Relaxed structures: I4/mmm In(101) on F-43m BAs(110)

10 cells of In(101) on 6 of BAs(110), with [10-1] along [1-1-2]; the film is strained by +1.6% and +0.1% in the plane and −1.3% along its normal. The learned potential PET-MAD placed the film on the substrate, for up to three pairs of terminations. DFT then relaxed up to 6 Å on each side of the interface, with the rest of the substrate held and the rest of the film rigid, and the same atoms of each slab alone.

The interface (As84B84In50), relaxed in r2SCAN+rVV10:
218
Lattice="3.3803 4.7805 0 -13.5212 9.5609 0 0 0 50.4" pbc="T T F"
As -0.003 1.116 7.58
As -6.764 5.897 7.58
As -3.384 5.897 7.58
As -0.003 5.897 7.58
As -10.144 10.677 7.58
As -6.764 10.677 7.58
B -1.693 2.119 8.107
B -8.454 6.899 8.107
B -5.073 6.899 8.107
B -1.693 6.899 8.107
B -11.834 11.68 8.107
B -8.454 11.68 8.107
As -5.071 3.611 9.422
As -1.69 3.611 9.422
As 1.69 3.611 9.422
B -3.381 4.776 9.406
B -0.001 4.776 9.406
As -11.831 8.392 9.422
As -8.451 8.392 9.422
As -5.071 8.392 9.422
B -10.142 9.556 9.406
B -6.762 9.556 9.406
B -3.381 9.556 9.406
B -10.142 14.337 9.406
As 0.003 1.188 11.108
B -1.688 2.383 11.124
As -6.758 5.969 11.108
As -3.378 5.969 11.108
As 0.003 5.969 11.108
B -8.448 7.164 11.124
B -5.068 7.164 11.124
B -1.688 7.164 11.124
As -10.138 10.749 11.108
As -6.758 10.749 11.108
B -11.829 11.944 11.124
B -8.448 11.944 11.124
B 0 0 12.8
As -5.07 3.585 12.8
As -1.69 3.585 12.8
As 1.69 3.585 12.8
B -6.761 4.78 12.8
B -3.38 4.78 12.8
B 0 4.78 12.8
As -11.831 8.366 12.8
As -8.451 8.366 12.8
As -5.07 8.366 12.8
B -10.141 9.561 12.8
B -6.761 9.561 12.8
As 0 1.195 14.49
B -1.69 2.39 14.49
B 1.69 2.39 14.49
As -6.761 5.976 14.49
As -3.38 5.976 14.49
As 0 5.976 14.49
B -8.451 7.171 14.49
B -5.07 7.171 14.49
B -1.69 7.171 14.49
As -10.141 10.756 14.49
As -6.761 10.756 14.49
B -8.451 11.951 14.49
B 0 0 16.18
As -5.07 3.585 16.18
As -1.69 3.585 16.18
As 1.69 3.585 16.18
B -6.761 4.78 16.18
B -3.38 4.78 16.18
B 0 4.78 16.18
As -11.831 8.366 16.18
As -8.451 8.366 16.18
As -5.07 8.366 16.18
B -10.141 9.561 16.18
B -6.761 9.561 16.18
As 0 1.195 17.87
B -1.69 2.39 17.87
B 1.69 2.39 17.87
As -6.761 5.976 17.87
As -3.38 5.976 17.87
As 0 5.976 17.87
B -8.451 7.171 17.87
B -5.07 7.171 17.87
B -1.69 7.171 17.87
As -10.141 10.756 17.87
As -6.761 10.756 17.87
B -8.451 11.951 17.87
B 0 0 19.56
As -5.07 3.585 19.56
As -1.69 3.585 19.56
As 1.69 3.585 19.56
B -6.761 4.78 19.56
B -3.38 4.78 19.56
B 0 4.78 19.56
As -11.831 8.366 19.56
As -8.451 8.366 19.56
As -5.07 8.366 19.56
B -10.141 9.561 19.56
B -6.761 9.561 19.56
As 0 1.195 21.25
B -1.69 2.39 21.25
B 1.69 2.39 21.25
As -6.761 5.976 21.25
As -3.38 5.976 21.25
As 0 5.976 21.25
B -8.451 7.171 21.25
B -5.07 7.171 21.25
B -1.69 7.171 21.25
As -10.141 10.756 21.25
As -6.761 10.756 21.25
B -8.451 11.951 21.25
B 0 0 22.941
As -5.07 3.585 22.941
As -1.69 3.585 22.941
As 1.69 3.585 22.941
B -6.761 4.78 22.941
B -3.38 4.78 22.941
B 0 4.78 22.941
As -11.831 8.366 22.941
As -8.451 8.366 22.941
As -5.07 8.366 22.941
B -10.141 9.561 22.941
B -6.761 9.561 22.941
As 0 1.195 24.631
B -1.69 2.39 24.631
B 1.69 2.39 24.631
As -6.761 5.976 24.631
As -3.38 5.976 24.631
As 0 5.976 24.631
B -8.451 7.171 24.631
B -5.07 7.171 24.631
B -1.69 7.171 24.631
As -10.141 10.756 24.631
As -6.761 10.756 24.631
B -8.451 11.951 24.631
As -5.069 3.597 26.32
As -1.688 3.595 26.316
As 1.693 3.586 26.324
B -3.377 4.784 26.318
B 0.003 4.779 26.309
As -8.449 8.362 26.327
As -5.072 8.363 26.32
B -10.14 9.553 26.321
B -6.759 9.552 26.314
B -3.384 9.556 26.317
As -8.447 13.14 26.321
B -10.138 14.333 26.313
As 0.003 1.202 27.994
B -1.688 2.376 27.987
As -6.765 5.966 28.012
As -3.378 6.002 28.002
As -0.001 5.997 27.983
B -8.446 7.164 28.009
B -5.073 7.166 28.006
B -1.687 7.175 28.002
As -10.138 10.745 28.026
As -6.751 10.735 28.014
B -11.827 11.927 28.001
B -8.445 11.907 27.987
B 0.003 4.747 29.579
B -3.367 4.775 29.628
B -10.142 9.495 29.643
As -8.453 13.132 29.643
B -10.139 14.297 29.606
As -5.048 3.611 29.699
As -1.688 3.605 29.661
As 1.685 3.594 29.68
As -5.066 8.313 29.742
B -6.733 9.513 29.686
B -3.378 9.537 29.699
As -8.449 8.329 29.75
In -6.204 10.985 31.441
In -6.409 6.348 31.462
In -0.114 5.849 31.627
In 0.068 0.986 31.694
In -3.333 5.879 31.751
In -10.145 10.234 31.88
In -8.55 12.595 32.378
In -1.716 3.232 32.484
In 1.769 3.258 32.508
In -1.816 8.286 32.62
In -6.278 7.604 34.203
In -5.964 11.066 34.483
In -8.782 9.505 34.705
In 2.341 5.442 34.841
In -3.582 5.966 34.962
In -3.493 9.253 35.028
In -0.693 4.078 35.141
In -0.392 7.282 35.148
In -11.492 11.435 35.177
In -8.484 12.969 35.27
In 0.073 2.147 37.683
In -2.631 4.059 37.683
In 0.411 5.493 37.683
In -5.335 5.971 37.683
In -2.293 7.405 37.683
In -8.04 7.884 37.683
In -4.997 9.318 37.683
In -10.744 9.796 37.683
In -7.702 11.23 37.683
In -10.406 13.142 37.683
In -1.851 2.285 40.273
In 1.191 3.719 40.273
In -4.555 4.197 40.273
In -1.513 5.631 40.273
In -7.259 6.109 40.273
In -4.217 7.544 40.273
In -9.964 8.022 40.273
In -6.921 9.456 40.273
In -12.668 9.934 40.273
In -9.626 11.368 40.273
In -0.747 3.851 42.958
In 2.296 5.285 42.958
In -3.451 5.763 42.958
In -0.409 7.197 42.958
In -6.155 7.676 42.958
In -3.113 9.11 42.958
In -8.859 9.588 42.958
In -5.817 11.022 42.958
In -11.564 11.5 42.958
In -8.521 12.934 42.958

The strained slab of I4/mmm In(101) alone (In50), relaxed in r2SCAN+rVV10:
50
Lattice="3.3803 4.7805 0 -13.5212 9.5609 0 0 0 24" pbc="T T F"
In -1.805 2.401 6.696
In 1.24 3.826 6.701
In -4.502 4.324 6.693
In -1.457 5.75 6.691
In -7.202 6.244 6.695
In -4.155 7.668 6.694
In -9.909 8.149 6.696
In -6.856 9.585 6.696
In -12.624 10.043 6.697
In -9.572 11.48 6.696
In -0.697 3.957 9.411
In 2.346 5.393 9.413
In -3.397 5.871 9.411
In -0.362 7.304 9.41
In -6.094 7.79 9.411
In -3.057 9.224 9.409
In -8.803 9.694 9.412
In -5.758 11.134 9.412
In -11.511 11.601 9.412
In -8.47 13.037 9.412
In 0.081 2.203 11.989
In -2.623 4.115 11.989
In 0.419 5.55 11.989
In -5.327 6.028 11.989
In -2.285 7.462 11.989
In -8.032 7.94 11.989
In -4.989 9.374 11.989
In -10.736 9.852 11.989
In -7.694 11.286 11.989
In -10.398 13.198 11.989
In -1.843 2.341 14.579
In 1.199 3.776 14.579
In -4.547 4.254 14.579
In -1.505 5.688 14.579
In -7.251 6.166 14.579
In -4.209 7.6 14.579
In -9.956 8.078 14.579
In -6.913 9.512 14.579
In -12.66 9.99 14.579
In -9.617 11.424 14.579
In -0.739 3.908 17.264
In 2.304 5.342 17.264
In -3.443 5.82 17.264
In -0.401 7.254 17.264
In -6.147 7.732 17.264
In -3.105 9.166 17.264
In -8.851 9.644 17.264
In -5.809 11.078 17.264
In -11.556 11.556 17.264
In -8.513 12.99 17.264
